Relaxed structures: Cs2SiH6

In Cs2SiH6, one Si atom in 8 was replaced by Al or Ga. All runs used one cell of 72 atoms, in which the atoms and the lattice relaxed.

Cs2SiH6 (Fm-3m), relaxed in r2SCAN:
{"group": "Fm-3m", "cell": {"a": 8.523}, "sites": [["Cs", "8c", 0.25, 0.25, 0.25], ["H", "24e", 0, 0, 0.1885], ["Si", "4a", 0, 0, 0]]}

Cs2SiH6 (Fm-3m), relaxed in HISS:
{"group": "Fm-3m", "cell": {"a": 8.471}, "sites": [["Cs", "8c", 0.25, 0.25, 0.25], ["H", "24e", 0, 0, 0.1886], ["Si", "4a", 0, 0, 0]]}

Al substituting for Si in Cs2SiH6 (Fm-3m), 1 in 8, spin-polarized, relaxed in r2SCAN:
{"group": "Fm-3m", "cell": {"a": 17.126}, "sites": [["Al", "4a", 0, 0, 0], ["Cs", "32f", 0.1248, 0.1248, 0.3752], ["Cs", "32f", 0.1269, 0.1269, 0.1269], ["H", "24e", 0, 0, 0.1015], ["H", "24e", 0, 0, 0.4061], ["H", "48g", 0.0939, 0.25, 0.25], ["H", "96j", 0, 0.1562, 0.25], ["Si", "4b", 0, 0, 0.5], ["Si", "24d", 0, 0.25, 0.25]]}

Al substituting for Si in Cs2SiH6 (Fm-3m), 1 in 8, spin-polarized, relaxed in PBEsol:
{"group": "Fm-3m", "cell": {"a": 16.771}, "sites": [["Al", "4a", 0, 0, 0], ["Cs", "32f", 0.1248, 0.1248, 0.3752], ["Cs", "32f", 0.1267, 0.1267, 0.1267], ["H", "24e", 0, 0, 0.1042], ["H", "24e", 0, 0, 0.4034], ["H", "48g", 0.0966, 0.25, 0.25], ["H", "96j", 0, 0.1535, 0.2501], ["Si", "4b", 0, 0, 0.5], ["Si", "24d", 0, 0.25, 0.25]]}

Al substituting for Si in Cs2SiH6 (Fm-3m), 1 in 8, spin-polarized, relaxed in r2SCAN+D3(BJ):
{"group": "Fm-3m", "cell": {"a": 16.972}, "sites": [["Al", "4a", 0, 0, 0], ["Cs", "32f", 0.1248, 0.1248, 0.3752], ["Cs", "32f", 0.1269, 0.1269, 0.1269], ["H", "24e", 0, 0, 0.1022], ["H", "24e", 0, 0, 0.4054], ["H", "48g", 0.0946, 0.25, 0.25], ["H", "96j", 0, 0.1555, 0.25], ["Si", "4b", 0, 0, 0.5], ["Si", "24d", 0, 0.25, 0.25]]}

Ga substituting for Si in Cs2SiH6 (Fm-3m), 1 in 8, spin-polarized, relaxed in r2SCAN (doubtful):
{"group": "Fm-3m", "cell": {"a": 17.111}, "sites": [["Cs", "32f", 0.1248, 0.1248, 0.3752], ["Cs", "32f", 0.1268, 0.1268, 0.1268], ["Ga", "4a", 0, 0, 0], ["H", "24e", 0, 0, 0.1004], ["H", "24e", 0, 0, 0.4061], ["H", "48g", 0.094, 0.25, 0.25], ["H", "96j", 0, 0.1561, 0.25], ["Si", "4b", 0, 0, 0.5], ["Si", "24d", 0, 0.25, 0.25]]}

Ga substituting for Si in Cs2SiH6 (Fm-3m), 1 in 8, spin-polarized, relaxed in PBEsol:
{"group": "Fm-3m", "cell": {"a": 16.757}, "sites": [["Cs", "32f", 0.1248, 0.1248, 0.3752], ["Cs", "32f", 0.1268, 0.1268, 0.1268], ["Ga", "4a", 0, 0, 0], ["H", "24e", 0, 0, 0.1029], ["H", "24e", 0, 0, 0.4034], ["H", "48g", 0.0967, 0.25, 0.25], ["H", "96j", 0, 0.1534, 0.25], ["Si", "4b", 0, 0, 0.5], ["Si", "24d", 0, 0.25, 0.25]]}

Ga substituting for Si in Cs2SiH6 (Fm-3m), 1 in 8, spin-polarized, relaxed in r2SCAN+D3(BJ):
{"group": "Fm-3m", "cell": {"a": 16.954}, "sites": [["Cs", "32f", 0.1248, 0.1248, 0.3752], ["Cs", "32f", 0.1268, 0.1268, 0.1268], ["Ga", "4a", 0, 0, 0], ["H", "24e", 0, 0, 0.1012], ["H", "24e", 0, 0, 0.4053], ["H", "48g", 0.0947, 0.25, 0.25], ["H", "96j", 0, 0.1554, 0.25], ["Si", "4b", 0, 0, 0.5], ["Si", "24d", 0, 0.25, 0.25]]}
